Relaxed point defects in NaYO2 (R-3m)

Each is one defect in a periodic cell, named by the atoms that it adds and removes. Nearby atoms may have rearranged, and its site needn't be the most stable one. Unless it was free, the lattice is the bulk crystal's, which may come from another functional.

F in place of one O atom (FNa16O31Y16, charge -1), loosely relaxed in r2SCAN:
64
Lattice="6.8058 -3.9293 -5.4971 0 7.8586 -5.4971 6.8058 3.9293 5.4971" pbc="T T T"
Na 6.807 3.905 -10.945
O 6.807 1.807 -9.483
O 4.981 4.975 -9.472
O 8.634 4.976 -9.474
Y 5.163 2.981 -8.3
Y 8.451 2.981 -8.3
Y 6.806 5.822 -8.305
Y 6.806 -0.002 -8.24
Y 3.403 5.896 -8.233
Y 10.21 5.897 -8.235
F 6.808 3.945 -6.596
Na 3.436 1.986 -5.488
Na 10.177 1.985 -5.489
Na 1.696 4.911 -5.487
Na 6.806 7.818 -5.489
Na 3.403 7.862 -5.487
Na 10.209 7.862 -5.487
Na 6.806 1.878 -5.447
Na 5.029 4.957 -5.444
Na 8.583 4.957 -5.444
O 6.807 -0.016 -3.96
O 3.398 5.888 -3.979
O 10.215 5.888 -3.976
O 3.405 0.025 -3.908
O 10.208 0.026 -3.908
O 1.724 2.932 -3.909
O 5.102 2.945 -3.898
O 8.51 2.945 -3.898
O 11.889 2.932 -3.91
O 6.806 5.892 -3.896
O 5.125 8.828 -3.913
O 8.488 8.828 -3.913
Y 1.703 0.983 -2.737
Y 5.117 0.96 -2.73
Y 8.496 0.96 -2.731
Y 11.91 0.983 -2.737
Y 6.806 3.93 -2.748
Y 3.387 3.955 -2.735
Y 10.227 3.954 -2.735
Y 5.075 6.881 -2.73
Y 8.537 6.881 -2.73
Y 6.806 9.821 -2.739
O 5.11 -1.006 -1.565
O 8.503 -1.007 -1.565
O 3.414 1.971 -1.57
O 6.806 1.964 -1.564
O 10.198 1.972 -1.569
O 1.673 4.932 -1.563
O 5.102 4.918 -1.562
O 8.511 4.918 -1.563
O 11.939 4.933 -1.562
O 6.806 7.849 -1.563
O 3.38 7.886 -1.56
O 10.233 7.884 -1.56
Na 1.707 2.942 0.007
Na 5.097 2.945 0.011
Na 8.514 2.945 0.011
Na 11.905 2.942 0.008
Na 6.806 5.903 0.007
Na 5.111 8.84 0.01
O 6.806 3.929 1.572
O 5.124 2.957 3.925
O 8.488 2.957 3.926
O 6.806 5.871 3.928

F in place of one O atom (FNa16O31Y16, atomic moments summing to 0.7 μB), relaxed in r2SCAN:
64
Lattice="6.8058 -3.9293 -5.4971 0 7.8586 -5.4971 6.8058 3.9293 5.4971" pbc="T T T"
Na 6.807 3.927 -10.984
O 6.807 1.875 -9.45
O 5.029 4.953 -9.447
O 8.585 4.954 -9.447
Y 6.806 -0.004 -8.238
Y 3.399 5.896 -8.237
Y 10.214 5.896 -8.237
F 6.807 3.934 -6.67
Na 3.424 1.977 -5.49
Na 10.19 1.976 -5.491
Na 6.806 7.836 -5.491
Na 6.806 1.881 -5.442
Na 5.032 4.953 -5.441
Na 8.58 4.953 -5.442
O 3.406 0.011 -3.906
O 6.806 -0.02 -3.939
O 10.206 0.012 -3.906
O 1.714 2.943 -3.906
O 5.1 2.944 -3.901
O 8.512 2.944 -3.901
O 11.899 2.943 -3.906
O 3.388 5.902 -3.94
O 6.806 5.899 -3.901
O 10.225 5.902 -3.94
O 5.114 8.832 -3.908
O 8.499 8.832 -3.908
Y 6.806 -1.977 -2.813
Y 1.691 6.883 -2.814
Y 11.922 6.883 -2.814
Y 1.703 0.983 -2.74
Y 5.105 0.972 -2.728
Y 8.508 0.972 -2.728
Y 11.91 0.983 -2.74
Y 3.395 3.935 -2.729
Y 6.806 3.93 -2.744
Y 10.219 3.935 -2.729
Y 5.097 6.882 -2.728
Y 8.516 6.882 -2.728
Y 6.806 9.821 -2.74
O 5.122 -1.012 -1.572
O 8.491 -1.012 -1.572
O 3.411 1.969 -1.565
O 6.806 1.961 -1.571
O 10.202 1.969 -1.565
O 1.684 4.943 -1.572
O 5.101 4.915 -1.57
O 8.512 4.915 -1.571
O 11.929 4.943 -1.572
O 3.369 7.861 -1.572
O 6.807 7.851 -1.563
O 10.244 7.861 -1.572
Na 3.405 0.011 0.007
Na 10.207 0.012 0.007
Na 1.713 2.942 0.005
Na 5.106 2.948 0.011
Na 8.506 2.948 0.011
Na 11.899 2.942 0.005
Na 6.806 5.893 0.01
Na 5.114 8.835 0.006
Na 8.498 8.835 0.006
O 6.806 3.929 1.583
O 5.114 2.951 3.93
O 8.498 2.951 3.93
O 6.806 5.885 3.93
